Relaxed structures: P-31m PbSb2O6(10-11) on Cmcm NaAlF4(010)

2 cells of PbSb2O6(10-11) on 4 of NaAlF4(010), with [1-210] along [001]; the film is strained by +2.2% and −1.8% in the plane and +0.3% along its normal. The learned potential PET-MAD placed the film on the substrate, for up to three pairs of terminations. DFT then relaxed up to 6 Å on each side of the interface, with the rest of the substrate held and the rest of the film rigid, and the same atoms of each slab alone.

The interface (24 Al, 96 F, 24 Na, 72 O, 12 Pb and 24 Sb atoms), relaxed in r2SCAN+rVV10:
252
Lattice="0 5.2148 0 -14.4253 0 0 0 0 56" pbc="T T F"
F -10.82 0.036 7.315
F -7.214 0.036 7.315
F -3.608 0.036 7.315
F -0.002 0.036 7.315
F -10.82 2.583 7.326
F -7.214 2.583 7.326
F -3.607 2.583 7.326
F -0.001 2.583 7.326
Na -12.624 3.917 7.307
Na -9.018 3.917 7.307
Na -5.412 3.917 7.307
Na -1.806 3.917 7.307
Al -10.819 1.304 8.53
Al -7.213 1.304 8.53
Al -3.607 1.304 8.53
Al 0 1.304 8.53
F -12.623 1.302 8.625
F -9.017 1.302 8.625
F -5.41 1.302 8.625
F -1.804 1.302 8.625
F -10.821 2.602 9.837
F -7.215 2.602 9.837
F -3.609 2.602 9.837
F -0.002 2.602 9.837
F -10.819 5.211 9.829
F -7.213 5.211 9.829
F -3.607 5.211 9.829
F 0 5.211 9.829
F -12.622 3.912 11.039
F -9.016 3.912 11.039
F -5.409 3.912 11.039
F -1.803 3.912 11.039
Al -10.818 3.911 11.104
Al -7.212 3.911 11.104
Al -3.606 3.911 11.104
Al 0.001 3.911 11.104
F -10.819 2.666 12.367
F -7.213 2.666 12.367
F -3.606 2.666 12.367
F 0 2.666 12.367
F -10.819 5.156 12.367
F -7.213 5.156 12.367
F -3.606 5.156 12.367
F 0 5.156 12.367
Na -12.622 1.304 12.72
Na -9.016 1.304 12.72
Na -5.41 1.304 12.72
Na -1.803 1.304 12.72
Na -10.819 3.911 14.335
Na -7.213 3.911 14.335
Na -3.606 3.911 14.335
Na 0 3.911 14.335
F -12.622 0.059 14.689
F -9.016 0.059 14.689
F -5.41 0.059 14.689
F -1.803 0.059 14.689
F -12.622 2.549 14.689
F -9.016 2.549 14.689
F -5.41 2.549 14.689
F -1.803 2.549 14.689
Al -12.622 1.304 15.953
F -10.819 1.304 16.016
Al -9.016 1.304 15.953
F -7.213 1.304 16.016
Al -5.41 1.304 15.953
F -3.606 1.304 16.016
Al -1.803 1.304 15.953
F 0 1.304 16.016
F -12.622 0 17.219
F -9.016 0 17.219
F -5.41 0 17.219
F -1.803 0 17.219
F -12.622 2.607 17.219
F -9.016 2.607 17.219
F -5.41 2.607 17.219
F -1.803 2.607 17.219
F -10.819 3.911 18.422
F -7.213 3.911 18.422
F -3.606 3.911 18.422
F 0 3.911 18.422
Al -12.622 3.911 18.486
Al -9.016 3.911 18.486
Al -5.41 3.911 18.486
Al -1.803 3.911 18.486
F -12.622 2.666 19.75
F -9.016 2.666 19.75
F -5.41 2.666 19.75
F -1.803 2.666 19.75
F -12.622 5.156 19.75
F -9.016 5.156 19.75
F -5.41 5.156 19.75
F -1.803 5.156 19.75
Na -10.819 1.304 20.103
Na -7.213 1.304 20.103
Na -3.606 1.304 20.103
Na 0 1.304 20.103
Na -12.622 3.911 21.718
Na -9.016 3.911 21.718
Na -5.41 3.911 21.718
Na -1.803 3.911 21.718
F -10.819 0.059 22.071
F -7.213 0.059 22.071
F -3.606 0.059 22.071
F 0 0.059 22.071
F -10.819 2.549 22.071
F -7.213 2.549 22.071
F -3.606 2.549 22.071
F 0 2.549 22.071
Al -10.825 1.331 23.337
Al -7.207 1.303 23.337
Al -3.607 1.287 23.341
Al -0.006 1.308 23.338
F -12.622 1.18 23.424
F -5.407 1.224 23.394
F -9.022 1.379 23.422
F -1.806 1.424 23.418
F -10.957 2.818 24.419
F -3.483 5.071 24.479
F -7.282 0.027 24.634
F -14.274 2.625 24.597
F -7.123 2.646 24.57
F -0.151 5.211 24.61
F -3.73 2.489 24.721
F -10.725 0.193 24.791
F -1.808 3.577 25.826
F -9.027 3.829 25.782
F -5.384 4.092 25.836
F -12.624 4.194 25.829
Al -10.832 3.895 25.868
Al -7.194 3.88 25.904
Al -3.591 3.917 25.883
Al -0.015 3.925 25.909
F -10.853 2.448 26.801
F -3.342 0.074 26.916
Na -12.677 1.187 27.008
Na -8.987 1.242 26.99
F -7.148 2.557 27.061
F -14.234 2.682 27.097
F -0.197 5.2 27.115
Na -1.741 1.621 27.234
F -7.307 5.07 27.156
F -3.806 2.7 27.273
Na -5.444 0.977 27.424
F -10.792 4.947 27.371
O -4.792 4.512 29.031
O -11.972 1.764 29.057
O -1.926 3.41 29.091
O -9.132 0.915 29.254
Sb -3.685 2.987 29.591
Sb -10.846 0.277 29.678
O -5.395 1.936 29.667
O -12.584 4.483 29.73
Pb -0.732 5.162 30.048
Pb -7.976 2.806 30.07
O -3.06 1.238 30.367
O -10.252 3.761 30.443
Sb -4.809 0.325 30.696
Sb -12.049 2.846 30.686
O -13.927 2.322 31.097
O -6.67 4.94 31.113
O -3.824 3.913 31.335
O -11.086 1.242 31.392
O -7.837 1.997 32.4
O -0.639 4.581 32.405
O -12.232 3.571 32.55
O -5.014 1.014 32.555
Sb -6.859 0.346 32.976
Sb -14.074 2.94 32.976
O -1.377 1.991 33.292
O -8.584 4.601 33.277
Pb -11.018 0.31 33.625
Pb -3.79 2.949 33.613
O -13.39 1.312 33.888
O -6.176 3.934 33.892
Sb -0.689 0.353 34.163
Sb -7.902 2.96 34.163
O -9.75 2.323 34.589
O -2.538 4.931 34.589
O -6.91 1.329 34.718
O -14.123 3.936 34.718
O -3.708 1.981 35.921
O -10.92 4.588 35.921
O -0.868 0.987 36.048
O -8.081 3.595 36.048
Sb -2.716 0.349 36.475
Sb -9.928 2.956 36.475
O -11.657 1.989 36.764
O -4.444 4.596 36.764
Pb -6.843 0.349 37.066
Pb -14.055 2.957 37.066
O -9.24 1.322 37.375
O -2.027 3.929 37.375
Sb -10.968 0.353 37.66
Sb -3.756 2.96 37.66
O -5.604 2.323 38.087
O -12.817 4.931 38.087
O -2.764 1.329 38.216
O -9.977 3.936 38.216
O -13.987 1.981 39.418
O -6.774 4.588 39.418
O -11.148 0.987 39.546
O -3.935 3.595 39.546
Sb -12.995 0.349 39.973
Sb -5.782 2.956 39.973
O -7.511 1.989 40.261
O -0.299 4.596 40.261
Pb -2.697 0.349 40.564
Pb -9.909 2.957 40.564
O -5.094 1.322 40.872
O -12.307 3.929 40.872
Sb -6.822 0.353 41.158
Sb -14.035 2.96 41.158
O -1.458 2.323 41.584
O -8.671 4.931 41.584
O -13.043 1.329 41.714
O -5.831 3.936 41.714
O -9.841 1.981 42.916
O -2.629 4.588 42.916
O -7.002 0.987 43.043
O -14.214 3.595 43.043
Sb -8.849 0.349 43.47
Sb -1.637 2.956 43.47
O -3.365 1.989 43.759
O -10.578 4.596 43.759
Pb -12.945 0.383 44.01
Pb -5.732 2.991 44.01
O -0.958 1.315 44.362
O -8.17 3.922 44.362
Sb -2.684 0.36 44.676
Sb -9.897 2.967 44.676
O -11.722 2.296 45.105
O -4.509 4.903 45.105
O -8.904 1.319 45.248
O -1.691 3.926 45.248
O -5.707 1.986 46.229
O -12.92 4.593 46.229
O -2.862 0.999 46.558
O -10.075 3.606 46.558
Sb -4.723 0.398 46.979
Sb -11.935 3.005 46.979
O -13.737 2.091 47.128
O -6.524 4.698 47.128
Pb -8.728 0.573 47.576
Pb -1.516 3.18 47.576
Sb -13.151 0.346 47.92
O -11.424 1.352 47.937
Sb -5.938 2.954 47.92
O -4.211 3.959 47.937
O -7.659 2.506 48.509
O -0.447 5.114 48.509
O -4.92 1.424 48.642
O -12.132 4.031 48.642

The strained slab of P-31m PbSb2O6(10-11) alone (72 O, 12 Pb and 24 Sb atoms), relaxed in r2SCAN+rVV10:
108
Lattice="0 5.2148 0 -14.4253 0 0 0 0 33.6" pbc="T T F"
O -11.828 1.89 7.004
O -4.616 4.497 7.004
O -9.098 0.829 7.157
O -1.887 3.436 7.156
Sb -10.816 0.364 7.729
O -5.325 1.966 7.702
Sb -3.604 2.972 7.728
O -12.537 4.573 7.703
Pb -0.817 0.134 8.063
Pb -8.029 2.742 8.063
O -3.014 1.227 8.512
O -10.226 3.835 8.514
Sb -4.815 0.314 8.657
Sb -12.027 2.922 8.657
O -13.887 2.326 9.068
O -6.675 4.934 9.067
O -11.047 1.331 9.412
O -3.835 3.939 9.411
O -7.852 1.996 10.376
O -0.639 4.603 10.376
O -5.036 1.02 10.524
O -12.247 3.627 10.525
Sb -6.858 0.349 10.946
Sb -14.07 2.956 10.946
O -1.369 1.999 11.255
O -8.582 4.606 11.254
Pb -11.025 0.323 11.624
Pb -3.813 2.931 11.624
O -13.389 1.329 11.864
O -6.177 3.937 11.864
Sb -0.689 0.361 12.144
Sb -7.902 2.968 12.144
O -9.751 2.331 12.571
O -2.538 4.939 12.571
O -6.91 1.337 12.7
O -14.123 3.944 12.7
O -3.708 1.989 13.902
O -10.92 4.596 13.902
O -0.868 0.995 14.03
O -8.081 3.603 14.03
Sb -2.716 0.357 14.457
Sb -9.928 2.964 14.457
O -11.657 1.997 14.746
O -4.445 4.604 14.746
Pb -6.843 0.357 15.048
Pb -14.056 2.965 15.048
O -9.24 1.33 15.356
O -2.027 3.937 15.356
Sb -10.969 0.361 15.642
Sb -3.756 2.968 15.642
O -5.605 2.331 16.069
O -12.817 4.939 16.069
O -2.764 1.337 16.198
O -9.977 3.944 16.198
O -13.987 1.989 17.4
O -6.775 4.596 17.4
O -11.148 0.995 17.527
O -3.935 3.603 17.527
Sb -12.995 0.357 17.954
Sb -5.783 2.964 17.954
O -7.512 1.997 18.243
O -0.299 4.604 18.243
Pb -2.697 0.357 18.546
Pb -9.91 2.965 18.546
O -5.094 1.33 18.854
O -12.307 3.937 18.854
Sb -6.823 0.361 19.14
Sb -14.035 2.968 19.14
O -1.459 2.331 19.566
O -8.671 4.939 19.566
O -13.044 1.337 19.695
O -5.831 3.944 19.695
O -9.841 1.989 20.898
O -2.629 4.596 20.898
O -7.002 0.995 21.025
O -14.215 3.603 21.025
Sb -8.849 0.357 21.452
Sb -1.637 2.964 21.452
O -3.366 1.997 21.741
O -10.578 4.604 21.741
Pb -12.945 0.392 21.992
Pb -5.732 2.999 21.992
O -0.958 1.323 22.344
O -8.17 3.93 22.344
Sb -2.685 0.368 22.658
Sb -9.897 2.975 22.658
O -11.722 2.304 23.087
O -4.509 4.912 23.087
O -8.904 1.327 23.23
O -1.691 3.934 23.23
O -5.708 1.994 24.211
O -12.92 4.601 24.211
O -2.862 1.007 24.54
O -10.075 3.614 24.54
Sb -4.723 0.406 24.96
Sb -11.936 3.013 24.96
O -13.737 2.099 25.11
O -6.525 4.706 25.11
Pb -8.729 0.581 25.558
Pb -1.516 3.188 25.558
Sb -13.151 0.354 25.902
O -11.424 1.36 25.919
Sb -5.938 2.962 25.902
O -4.212 3.967 25.919
O -7.66 2.514 26.491
O -0.447 5.122 26.491
O -4.92 1.432 26.623
O -12.133 4.039 26.623
